Relaxed surfaces of SnHf3O8 (P2)

Miller indices refer to the conventional cell with roughly a = 4.9 Å, b = 5.7 Å, c = 5.3 Å, beta = 90.2°. A slab's termination, or an adsorbate's site, needn't be the most stable one. Unless it was free, the lattice is the bulk crystal's, which may come from another functional.

A (010) slab (6 Hf, 16 O and 2 Sn atoms), relaxed in r2SCAN with the first 12 atoms held:
24
Lattice="4.8831 0 0 -0.0458 5.2164 0 0 0 25.2414" pbc="T T F"
O 1.306 0.892 10.372
O 3.531 4.324 10.372
Hf 2.419 2.608 10.808
Sn 0 0 11.652
O 3.77 1.695 12.013
O 1.067 3.521 12.013
O 1.101 0.913 13.228
O 3.737 4.304 13.228
Hf -0.023 2.608 13.671
Hf 2.442 0 14.487
O 3.505 1.721 14.883
O 1.332 3.495 14.883
O 1.184 1.133 7.522
O 3.653 4.083 7.522
Hf -0.023 2.608 8.136
Hf 2.442 0 8.627
O 3.527 1.661 9.196
O 1.31 3.555 9.196
O 1.3 0.96 16.077
O 3.538 4.256 16.077
Hf 2.419 2.608 16.599
Sn 0 0 17.199
O 3.686 1.469 17.738
O 1.152 3.747 17.738

A (10-1) slab (18 Hf, 48 O and 6 Sn atoms), relaxed in r2SCAN:
72
Lattice="7.1141 0 0 0 11.4558 0 0 0 25.7417" pbc="T T F"
O 4.887 5.493 7.348
O 5.606 2.723 7.591
Hf 3.963 7.162 7.668
O 5.756 10.786 7.757
O 5.58 8.01 7.942
Sn 5.461 1.069 8.512
O 3.241 9.157 8.589
O 3.316 3.707 8.916
Hf 5.191 4.233 8.852
O 3.508 0.459 9.13
Hf 5.277 9.523 9.218
O 3.275 6.385 9.289
Hf 1.823 10.51 9.332
O 0.472 0.644 9.367
O 0.548 6.264 9.472
O 0.181 3.527 9.641
Hf 1.776 4.694 9.634
O 0.3 9.252 9.677
O 5.307 2.025 10.401
O 5.284 7.966 10.737
O 5.183 5.106 10.881
Hf 0.187 7.519 10.919
O 5.146 10.756 10.928
Hf 0.241 1.905 10.961
Sn 3.766 0.898 11.154
Sn 3.825 6.668 11.24
O 2.325 10.773 11.228
O 2.253 2.235 11.369
O 2.229 7.904 11.433
O 2.389 5.104 11.473
O 0.154 3.431 12.454
O 0.11 9.137 12.524
O 7.044 0.628 12.56
O 7.108 6.343 12.649
Hf 5.699 4.662 12.843
Hf 2.091 9.443 12.796
Hf 2.176 3.715 12.946
Hf 5.682 10.39 12.899
O 4.274 0.615 13.093
O 4.157 3.409 13.218
O 4.337 6.356 13.181
O 4.113 9.159 13.288
O 2.039 2.176 14.309
O 1.878 10.832 14.269
O 2.015 7.963 14.373
Sn 0.442 0.94 14.502
O 1.942 5.045 14.514
Sn 0.501 6.626 14.587
Hf 4.08 1.791 14.823
O 6.235 5.029 14.814
Hf 4.027 7.633 14.781
O 6.199 10.834 14.861
O 6.097 2.239 15.005
O 6.075 7.753 15.341
O 3.967 3.524 16.065
O 4.086 9.254 16.1
Hf 2.491 10.422 16.108
O 3.72 0.536 16.27
Hf 2.445 4.782 16.41
O 3.795 6.371 16.375
O 0.992 0.657 16.453
Hf 6.104 3.795 16.524
O 0.759 6.187 16.611
O 0.951 9.435 16.826
Hf 6.191 9.961 16.889
O 1.026 3.429 17.153
Sn 5.92 6.797 17.229
O 5.802 2.282 17.8
O 5.626 5.058 17.984
Hf 0.304 1.434 18.074
O 5.775 8.451 18.151
O 6.494 11.221 18.394

A (111) slab (12 Hf, 32 O and 4 Sn atoms), relaxed in r2SCAN with the first 20 atoms held:
48
Lattice="7.1768 0 0 3.3537 6.7384 0 0 0 26.5347" pbc="T T F"
O 3.261 1.623 11.012
Hf 5.265 1.816 11.541
Hf 6.942 5.186 11.541
O 7.269 1.256 11.603
O 8.534 6.398 11.874
Hf 1.677 2.51 11.971
Sn 3.354 5.903 11.986
O 5.35 6.024 12.478
O 3.105 3.992 12.639
O 7.425 3.768 13.001
O 4.979 2.006 13.534
O 2.198 1.816 13.841
O 3.261 6.492 14.029
Hf 3.588 3.317 14.558
O 7.269 6.125 14.62
Hf 5.265 6.685 14.558
O 5.18 4.528 14.891
Hf 5.5 0.641 14.988
Sn 7.177 4.034 15.003
O 9.173 4.154 15.495
O 4.557 5.681 7.579
O 8.975 5.488 7.826
O 6.735 3.457 7.953
O 3.487 3.026 8.428
Hf 6.998 0 8.526
Hf 8.59 3.703 8.532
O 1.413 1.484 8.628
Hf 5.154 4.278 8.782
Sn 3.345 1.048 9.053
O 5.35 1.12 9.404
O 6.497 5.854 9.625
O 3.641 5.566 10.039
O 8.377 3.867 10.516
O 5.596 3.656 10.819
O 6.915 2.134 15.683
O 4.031 1.9 15.996
O 1.609 0.169 16.518
O 9.341 6.669 16.85
O 7.098 4.603 17.111
Hf 9.107 4.764 17.435
Hf 7.3 1.477 17.732
O 3.883 4.215 17.806
Sn 3.838 2.102 18
Hf 5.452 5.749 18.007
O 1.809 2.701 18.086
O 3.512 0.25 18.646
O 5.72 2.25 18.59
O 0.66 0.001 18.936

A (11-1) slab (12 Hf, 32 O and 4 Sn atoms), relaxed in r2SCAN with the first 20 atoms held:
48
Lattice="7.1141 0 0 -3.3203 6.7549 0 0 0 26.5797" pbc="T T F"
O 1.778 1.227 11.037
O 4.862 0.854 11.633
Hf -0.237 1.411 11.567
Hf -1.897 4.788 11.566
O 3.645 6.022 11.877
Sn 3.32 2.126 12.014
Hf 1.66 5.48 11.999
O -0.325 5.608 12.54
O 1.903 3.561 12.691
O 4.738 3.364 13.007
O 0.013 1.578 13.572
O 2.834 1.389 13.875
O 1.778 6.084 14.074
Hf 1.423 2.89 14.602
Hf -0.237 6.268 14.603
O -2.252 5.711 14.669
O -0.148 4.124 14.913
Sn 6.641 0.228 15.05
Hf 4.981 3.582 15.035
O 2.995 3.71 15.576
O 0.299 5.509 7.664
O 3.171 5.181 7.845
O 5.44 3.109 7.986
O 1.503 2.695 8.473
Hf 1.829 6.454 8.549
Hf 3.588 3.375 8.576
O 3.61 1.224 8.712
Sn -0.104 3.949 8.83
Hf 1.699 0.639 9.083
O -0.313 0.75 9.483
O -1.506 5.456 9.698
O 1.383 5.235 10.045
O 3.756 3.493 10.563
O -0.499 3.272 10.807
O 5.296 1.692 15.824
O 1.064 1.377 15.986
O 0.101 6.488 16.556
O 3.009 6.242 16.867
O 5.055 4.173 17.197
O 1.01 3.591 17.605
Hf 2.927 4.356 17.575
Hf 4.88 0.927 17.776
Sn -0.376 5.087 17.949
Hf 1.233 1.419 17.974
O 3.208 2.24 18.171
O -0.623 1.628 18.644
O 1.419 5.828 18.739
O -1.577 6.433 18.788

A (021) slab (15 Hf, 40 O and 5 Sn atoms), relaxed in r2SCAN with the first 24 atoms held:
60
Lattice="4.8831 0 0 -0.0917 11.9018 0 0 0 26.885" pbc="T T F"
Hf 2.419 3.165 11.219
Hf -0.069 9.116 11.219
O 3.691 10.816 11.646
O 3.531 4.88 11.662
O 3.77 1.784 11.836
O 3.459 7.756 11.854
O 1.101 0.514 12.524
O 1.26 6.443 12.521
O 1.067 3.386 12.715
O 1.287 9.311 12.707
Sn 4.837 5.045 13.214
Hf 2.35 11.01 13.189
Hf 4.86 1.787 13.729
Hf 2.373 7.738 13.73
O 3.737 3.487 14.156
O 3.486 9.452 14.173
O 3.724 6.357 14.347
O 3.505 0.427 14.364
O 1.055 5.087 15.035
O 1.214 11.016 15.031
O 1.332 1.982 15.218
O 1.021 7.958 15.226
Hf 2.396 3.681 15.7
Sn 4.791 9.618 15.724
O 1.755 0.102 7.491
O 0.694 6.071 7.491
O 1.018 3.154 7.568
O 1.267 9.124 7.574
Hf 2.272 1.808 8.284
Sn 0.066 7.745 8.291
Hf 0.098 4.529 8.623
Hf 2.236 10.482 8.615
O 3.636 0.316 9.139
O 3.654 6.27 9.124
O 3.767 9.146 9.235
O 3.464 3.241 9.272
O 1.311 1.817 10.054
O 1.055 7.802 10.103
O 1.304 4.729 10.2
O 1.049 10.709 10.21
Sn 4.838 0.437 10.694
Hf 2.434 6.409 10.667
Hf 2.372 0.455 16.218
Hf -0.013 6.4 16.209
O 3.546 2.137 16.654
O 3.671 8.073 16.677
O 3.668 10.976 16.836
O 3.459 5.051 16.86
O 1.316 3.629 17.641
O 0.963 9.612 17.633
O 1.139 0.655 17.761
O 1.194 6.556 17.753
Hf 2.456 8.245 18.248
Sn 4.772 2.298 18.263
Hf 4.573 10.984 18.633
Hf 2.569 5.03 18.653
O 4.03 0.791 19.34
O 3.883 3.747 19.307
O 3.326 9.664 19.336
O 3.111 6.752 19.395
